Relaxed crystal structures

ScIn4N5 (F-43m), relaxed in r2SCAN:
{"group": "F-43m", "cell": {"a": 9.287}, "sites": [["Sc", "4a", 0, 0, 0], ["In", "16e", 0.3665, 0.3665, 0.3665], ["N", "4b", 0.5, 0.5, 0.5], ["N", "16e", 0.1299, 0.1299, 0.1299]]}

ScIn4N5 (R3m), relaxed in r2SCAN:
{"group": "R3m", "cell": {"a": 3.47, "c": 42.675}, "sites": [["Sc", "3a", 0, 0, 0.3661], ["In", "3a", 0, 0, 0.7667], ["In", "3a", 0, 0, 0.5018], ["In", "3a", 0, 0, 0.9034], ["In", "3a", 0, 0, 0.6384], ["N", "3a", 0, 0, -0.0069], ["N", "3a", 0, 0, 0.7166], ["N", "3a", 0, 0, 0.4516], ["N", "3a", 0, 0, 0.8533], ["N", "3a", 0, 0, 0.5883]]}

ScIn4N5 (Cmc21), relaxed in r2SCAN:
{"group": "Cmc2_1", "cell": {"a": 17.694, "b": 6.127, "c": 5.658}, "sites": [["Sc", "4a", 0, 0.3344, 0.008], ["In", "8b", 0.1994, 0.3314, 0.0083], ["In", "8b", 0.4013, 0.3323, 0.0088], ["N", "4a", 0, 0.3428, 0.3811], ["N", "8b", 0.1997, 0.3331, 0.3913], ["N", "8b", 0.4027, 0.3311, 0.3936]]}

ScIn4N5 (Pm), relaxed in r2SCAN:
{"group": "Pm", "cell": {"a": 5.705, "b": 3.445, "c": 59.996, "beta": 87.48}, "sites": [["N", "1a", 0, 0, 0], ["N", "1b", 0.4968, 0.5, -0.0005], ["Sc", "1a", 0.6559, 0, 0.0207], ["Sc", "1b", 0.1614, 0.5, 0.0211], ["N", "1a", 0.3243, 0, 0.0419], ["N", "1b", 0.8147, 0.5, 0.042], ["Sc", "1a", 0.9669, 0, 0.0635], ["Sc", "1b", 0.4872, 0.5, 0.0633], ["N", "1b", 0.1418, 0.5, 0.0807], ["N", "1a", 0.6325, 0, 0.0859], ["In", "1a", 0.2744, 0, 0.0992], ["N", "1a", 0.1007, 0, 0.1303], ["In", "1a", 0.7387, 0, 0.122], ["N", "1b", 0.6064, 0.5, 0.1415], ["In", "1b", 0.2285, 0.5, 0.1466], ["N", "1b", 0.084, 0.5, 0.1797], ["In", "1b", 0.7096, 0.5, 0.1764], ["N", "1a", 0.5803, 0, 0.1949], ["In", "1a", 0.201, 0, 0.197], ["N", "1a", 0.0616, 0, 0.2307], ["In", "1a", 0.6844, 0, 0.2294], ["N", "1b", 0.5549, 0.5, 0.2476], ["In", "1b", 0.1759, 0.5, 0.2484], ["N", "1b", 0.0378, 0.5, 0.2823], ["In", "1b", 0.6598, 0.5, 0.2818], ["N", "1a", 0.5301, 0, 0.2999], ["In", "1a", 0.1514, 0, 0.3002], ["N", "1a", 0.0138, 0, 0.3341], ["In", "1a", 0.6354, 0, 0.334], ["N", "1b", 0.5056, 0.5, 0.3521], ["In", "1b", 0.1271, 0.5, 0.3521], ["N", "1b", 0.9896, 0.5, 0.3861], ["In", "1b", 0.6111, 0.5, 0.3862], ["N", "1a", 0.4814, 0, 0.4042], ["In", "1a", 0.1029, 0, 0.4041], ["N", "1a", 0.9654, 0, 0.4381], ["In", "1a", 0.5868, 0, 0.4382], ["N", "1b", 0.4573, 0.5, 0.4562], ["In", "1b", 0.0794, 0.5, 0.456], ["N", "1b", 0.94, 0.5, 0.49], ["In", "1b", 0.562, 0.5, 0.4904], ["N", "1a", 0.4354, 0, 0.5079], ["In", "1a", 0.0502, 0, 0.5077], ["N", "1a", 0.0373, 0, 0.5436], ["In", "1a", 0.4224, 0, 0.5438], ["N", "1b", 0.5327, 0.5, 0.5616], ["In", "1b", 0.9106, 0.5, 0.5612], ["N", "1b", 0.0153, 0.5, 0.5953], ["In", "1b", 0.3932, 0.5, 0.5956], ["N", "1a", 0.5072, 0, 0.6135], ["In", "1a", 0.8858, 0, 0.6133], ["N", "1a", 0.9911, 0, 0.6474], ["In", "1a", 0.3696, 0, 0.6474], ["N", "1b", 0.483, 0.5, 0.6654], ["In", "1b", 0.8614, 0.5, 0.6655], ["N", "1b", 0.9666, 0.5, 0.6996], ["In", "1b", 0.3454, 0.5, 0.6993], ["N", "1a", 0.4589, 0, 0.7173], ["In", "1a", 0.837, 0, 0.7177], ["N", "1a", 0.9419, 0, 0.7519], ["In", "1a", 0.3209, 0, 0.7511], ["N", "1b", 0.4352, 0.5, 0.7688], ["In", "1b", 0.8124, 0.5, 0.7701], ["N", "1b", 0.9165, 0.5, 0.8046], ["In", "1b", 0.2958, 0.5, 0.8025], ["N", "1a", 0.4128, 0, 0.8198], ["In", "1a", 0.7871, 0, 0.8231], ["In", "1a", 0.2683, 0, 0.8529], ["N", "1a", 0.8904, 0, 0.8581], ["N", "1b", 0.3961, 0.5, 0.8692], ["In", "1b", 0.7581, 0.5, 0.8775], ["In", "1b", 0.2224, 0.5, 0.9003], ["N", "1b", 0.8643, 0.5, 0.9136], ["N", "1a", 0.355, 0, 0.9188], ["Sc", "1a", 0.0095, 0, 0.9362], ["Sc", "1b", 0.5299, 0.5, 0.9361], ["N", "1b", 0.1725, 0.5, 0.9576], ["N", "1a", 0.6821, 0, 0.9575], ["Sc", "1b", 0.8409, 0.5, 0.9788], ["Sc", "1a", 0.3354, 0, 0.9784]]}

ScIn4N5 (P3m1), relaxed in r2SCAN:
{"group": "P3m1", "cell": {"a": 3.467, "c": 113.343}, "sites": [["Sc", "1c", "2/3", "1/3", 0.0132], ["Sc", "1a", 0, 0, 0.0353], ["Sc", "1b", "1/3", "2/3", 0.0573], ["Sc", "1c", "2/3", "1/3", 0.0793], ["Sc", "1a", 0, 0, 0.1014], ["Sc", "1b", "1/3", "2/3", 0.1234], ["Sc", "1c", "2/3", "1/3", 0.1453], ["Sc", "1a", 0, 0, 0.1677], ["N", "1a", 0, 0, -0.0001], ["N", "1b", "1/3", "2/3", 0.0219], ["N", "1c", "2/3", "1/3", 0.0439], ["N", "1a", 0, 0, 0.066], ["N", "1b", "1/3", "2/3", 0.088], ["N", "1c", "2/3", "1/3", 0.11], ["N", "1a", 0, 0, 0.1319], ["N", "1b", "1/3", "2/3", 0.1536], ["N", "1c", "2/3", "1/3", 0.1746], ["N", "1b", "1/3", "2/3", 0.2005], ["N", "1b", "1/3", "2/3", 0.2519], ["N", "1b", "1/3", "2/3", 0.3033], ["N", "1b", "1/3", "2/3", 0.3547], ["N", "1b", "1/3", "2/3", 0.4061], ["N", "1b", "1/3", "2/3", 0.4575], ["N", "1b", "1/3", "2/3", 0.5089], ["N", "1b", "1/3", "2/3", 0.5603], ["N", "1b", "1/3", "2/3", 0.6118], ["N", "1b", "1/3", "2/3", 0.6632], ["N", "1b", "1/3", "2/3", 0.7146], ["N", "1b", "1/3", "2/3", 0.766], ["N", "1b", "1/3", "2/3", 0.8175], ["N", "1b", "1/3", "2/3", 0.8689], ["N", "1b", "1/3", "2/3", 0.9205], ["N", "1b", "1/3", "2/3", 0.9722], ["N", "1a", 0, 0, 0.2262], ["N", "1a", 0, 0, 0.2776], ["N", "1a", 0, 0, 0.329], ["N", "1a", 0, 0, 0.3804], ["N", "1a", 0, 0, 0.4318], ["N", "1a", 0, 0, 0.4832], ["N", "1a", 0, 0, 0.5346], ["N", "1a", 0, 0, 0.5861], ["N", "1a", 0, 0, 0.6375], ["N", "1a", 0, 0, 0.6889], ["N", "1a", 0, 0, 0.7403], ["N", "1a", 0, 0, 0.7918], ["N", "1a", 0, 0, 0.8432], ["N", "1a", 0, 0, 0.8947], ["N", "1a", 0, 0, 0.9463], ["In", "1c", "2/3", "1/3", 0.1933], ["In", "1b", "1/3", "2/3", 0.2193], ["In", "1b", "1/3", "2/3", 0.2709], ["In", "1b", "1/3", "2/3", 0.3223], ["In", "1b", "1/3", "2/3", 0.3737], ["In", "1b", "1/3", "2/3", 0.4251], ["In", "1b", "1/3", "2/3", 0.4765], ["In", "1b", "1/3", "2/3", 0.5279], ["In", "1b", "1/3", "2/3", 0.5794], ["In", "1b", "1/3", "2/3", 0.6308], ["In", "1b", "1/3", "2/3", 0.6822], ["In", "1b", "1/3", "2/3", 0.7336], ["In", "1b", "1/3", "2/3", 0.785], ["In", "1b", "1/3", "2/3", 0.8364], ["In", "1b", "1/3", "2/3", 0.8879], ["In", "1b", "1/3", "2/3", 0.9393], ["In", "1b", "1/3", "2/3", 0.9909], ["In", "1a", 0, 0, 0.2452], ["In", "1a", 0, 0, 0.2966], ["In", "1a", 0, 0, 0.348], ["In", "1a", 0, 0, 0.3994], ["In", "1a", 0, 0, 0.4508], ["In", "1a", 0, 0, 0.5022], ["In", "1a", 0, 0, 0.5537], ["In", "1a", 0, 0, 0.6051], ["In", "1a", 0, 0, 0.6565], ["In", "1a", 0, 0, 0.7079], ["In", "1a", 0, 0, 0.7593], ["In", "1a", 0, 0, 0.8107], ["In", "1a", 0, 0, 0.8622], ["In", "1a", 0, 0, 0.9136], ["In", "1a", 0, 0, 0.9651]]}

ScIn4N5 (Pnnm), relaxed in r2SCAN:
{"group": "Pnnm", "cell": {"a": 30.639, "b": 5.673, "c": 3.556}, "sites": [["Sc", "4g", 0.0353, 0.8111, 0], ["N", "4g", 0.0331, 0.1851, 0], ["In", "4g", 0.0655, 0.3133, 0.5], ["N", "4g", 0.0651, 0.6971, 0.5], ["In", "4g", 0.1327, 0.8118, 0.5], ["N", "4g", 0.1327, 0.1944, 0.5], ["In", "4g", 0.1662, 0.3119, 0], ["N", "4g", 0.1663, 0.6943, 0], ["In", "4g", 0.2333, 0.8126, 0], ["N", "4g", 0.2332, 0.1945, 0]]}

ScIn4N5 (I4/m), relaxed in r2SCAN:
{"group": "I4/m", "cell": {"a": 7.304, "c": 4.646}, "sites": [["Sc", "2a", 0, 0, 0], ["In", "8h", 0.2006, 0.402, 0], ["N", "2b", 0, 0, 0.5], ["N", "8h", 0.2965, 0.0981, 0]]}

ScIn4N5 (Pmc21), relaxed in r2SCAN:
{"group": "Pmc2_1", "cell": {"a": 3.542, "b": 61.267, "c": 5.651}, "sites": [["Sc", "2a", 0, 0.0163, -0.0022], ["Sc", "2b", 0.5, 0.0321, 0.4977], ["Sc", "2b", 0.5, 0.0645, -0.0006], ["Sc", "2a", 0, 0.0803, 0.5], ["In", "2a", 0, 0.1132, 0.005], ["In", "2b", 0.5, 0.1302, 0.5051], ["In", "2b", 0.5, 0.1638, 0.0068], ["In", "2a", 0, 0.1806, 0.5069], ["In", "2a", 0, 0.2142, 0.0068], ["In", "2b", 0.5, 0.2311, 0.5067], ["In", "2b", 0.5, 0.2646, 0.0066], ["In", "2a", 0, 0.2815, 0.5065], ["In", "2a", 0, 0.3151, 0.0064], ["In", "2b", 0.5, 0.3319, 0.5063], ["In", "2b", 0.5, 0.3655, 0.0062], ["In", "2a", 0, 0.3824, 0.5062], ["In", "2a", 0, 0.4159, 0.0062], ["In", "2b", 0.5, 0.4328, 0.5061], ["In", "2b", 0.5, 0.4663, 0.0061], ["In", "2a", 0, 0.4832, 0.5061], ["N", "2a", 0, 0.0163, 0.3811], ["N", "2b", 0.5, 0.032, 0.881], ["N", "2b", 0.5, 0.0647, 0.381], ["N", "2a", 0, 0.0797, 0.8779], ["N", "2a", 0, 0.113, 0.3902], ["N", "2b", 0.5, 0.1303, 0.889], ["N", "2b", 0.5, 0.1637, 0.3896], ["N", "2a", 0, 0.1807, 0.8896], ["N", "2a", 0, 0.2141, 0.3895], ["N", "2b", 0.5, 0.2311, 0.8894], ["N", "2b", 0.5, 0.2646, 0.3893], ["N", "2a", 0, 0.2815, 0.8892], ["N", "2a", 0, 0.315, 0.3891], ["N", "2b", 0.5, 0.332, 0.8891], ["N", "2b", 0.5, 0.3655, 0.389], ["N", "2a", 0, 0.3824, 0.8889], ["N", "2a", 0, 0.4159, 0.3889], ["N", "2b", 0.5, 0.4328, 0.8889], ["N", "2b", 0.5, 0.4663, 0.3888], ["N", "2a", 0, 0.4833, 0.8888]]}

ScIn4N5 (P3m1), relaxed in r2SCAN:
{"group": "P3m1", "cell": {"a": 3.561, "c": 111.333}, "sites": [["Sc", "1a", 0, 0, 0], ["Sc", "1a", 0, 0, 0.0451], ["Sc", "1a", 0, 0, 0.0902], ["Sc", "1a", 0, 0, 0.1353], ["Sc", "1b", "1/3", "2/3", 0.0225], ["Sc", "1b", "1/3", "2/3", 0.0676], ["Sc", "1b", "1/3", "2/3", 0.1127], ["Sc", "1b", "1/3", "2/3", 0.1584], ["N", "1a", 0, 0, 0.0187], ["N", "1a", 0, 0, 0.0638], ["N", "1a", 0, 0, 0.1088], ["N", "1a", 0, 0, 0.154], ["N", "1b", "1/3", "2/3", 0.0412], ["N", "1b", "1/3", "2/3", 0.0863], ["N", "1b", "1/3", "2/3", 0.1314], ["N", "1b", "1/3", "2/3", 0.1775], ["In", "1a", 0, 0, 0.1832], ["In", "1a", 0, 0, 0.2345], ["In", "1a", 0, 0, 0.2857], ["In", "1a", 0, 0, 0.3369], ["In", "1a", 0, 0, 0.3881], ["In", "1a", 0, 0, 0.4393], ["In", "1a", 0, 0, 0.4905], ["In", "1a", 0, 0, 0.5417], ["In", "1a", 0, 0, 0.5929], ["In", "1a", 0, 0, 0.6441], ["In", "1a", 0, 0, 0.6953], ["In", "1a", 0, 0, 0.7465], ["In", "1a", 0, 0, 0.7977], ["In", "1a", 0, 0, 0.8489], ["In", "1a", 0, 0, 0.9], ["In", "1a", 0, 0, 0.951], ["In", "1b", "1/3", "2/3", 0.2088], ["In", "1b", "1/3", "2/3", 0.2601], ["In", "1b", "1/3", "2/3", 0.3113], ["In", "1b", "1/3", "2/3", 0.3625], ["In", "1b", "1/3", "2/3", 0.4137], ["In", "1b", "1/3", "2/3", 0.4649], ["In", "1b", "1/3", "2/3", 0.5161], ["In", "1b", "1/3", "2/3", 0.5673], ["In", "1b", "1/3", "2/3", 0.6185], ["In", "1b", "1/3", "2/3", 0.6697], ["In", "1b", "1/3", "2/3", 0.7209], ["In", "1b", "1/3", "2/3", 0.7721], ["In", "1b", "1/3", "2/3", 0.8233], ["In", "1b", "1/3", "2/3", 0.8744], ["In", "1b", "1/3", "2/3", 0.9255], ["In", "1b", "1/3", "2/3", 0.9764], ["N", "1a", 0, 0, 0.2029], ["N", "1a", 0, 0, 0.254], ["N", "1a", 0, 0, 0.3052], ["N", "1a", 0, 0, 0.3564], ["N", "1a", 0, 0, 0.4076], ["N", "1a", 0, 0, 0.4588], ["N", "1a", 0, 0, 0.5101], ["N", "1a", 0, 0, 0.5613], ["N", "1a", 0, 0, 0.6125], ["N", "1a", 0, 0, 0.6637], ["N", "1a", 0, 0, 0.7149], ["N", "1a", 0, 0, 0.7661], ["N", "1a", 0, 0, 0.8173], ["N", "1a", 0, 0, 0.8685], ["N", "1a", 0, 0, 0.9197], ["N", "1a", 0, 0, 0.9708], ["N", "1b", "1/3", "2/3", 0.2284], ["N", "1b", "1/3", "2/3", 0.2796], ["N", "1b", "1/3", "2/3", 0.3308], ["N", "1b", "1/3", "2/3", 0.382], ["N", "1b", "1/3", "2/3", 0.4332], ["N", "1b", "1/3", "2/3", 0.4845], ["N", "1b", "1/3", "2/3", 0.5357], ["N", "1b", "1/3", "2/3", 0.5869], ["N", "1b", "1/3", "2/3", 0.6381], ["N", "1b", "1/3", "2/3", 0.6893], ["N", "1b", "1/3", "2/3", 0.7405], ["N", "1b", "1/3", "2/3", 0.7917], ["N", "1b", "1/3", "2/3", 0.8429], ["N", "1b", "1/3", "2/3", 0.8941], ["N", "1b", "1/3", "2/3", 0.9452], ["N", "1b", "1/3", "2/3", 0.9962]]}

ScIn4N5 (P3m1), relaxed in r2SCAN:
{"group": "P3m1", "cell": {"a": 3.55, "c": 28.062}, "sites": [["Sc", "1a", 0, 0, 0], ["N", "1a", 0, 0, 0.0737], ["Sc", "1b", "1/3", "2/3", 0.0935], ["N", "1b", "1/3", "2/3", 0.1682], ["In", "1a", 0, 0, 0.1925], ["N", "1a", 0, 0, 0.2702], ["In", "1b", "1/3", "2/3", 0.2942], ["N", "1b", "1/3", "2/3", 0.3719], ["In", "1a", 0, 0, 0.396], ["N", "1a", 0, 0, 0.4736], ["In", "1b", "1/3", "2/3", 0.4978], ["N", "1b", "1/3", "2/3", 0.5754], ["In", "1a", 0, 0, 0.5995], ["N", "1a", 0, 0, 0.6771], ["In", "1b", "1/3", "2/3", 0.7012], ["N", "1b", "1/3", "2/3", 0.7789], ["In", "1a", 0, 0, 0.8029], ["N", "1a", 0, 0, 0.8806], ["In", "1b", "1/3", "2/3", 0.9047], ["N", "1b", "1/3", "2/3", 0.9823]]}
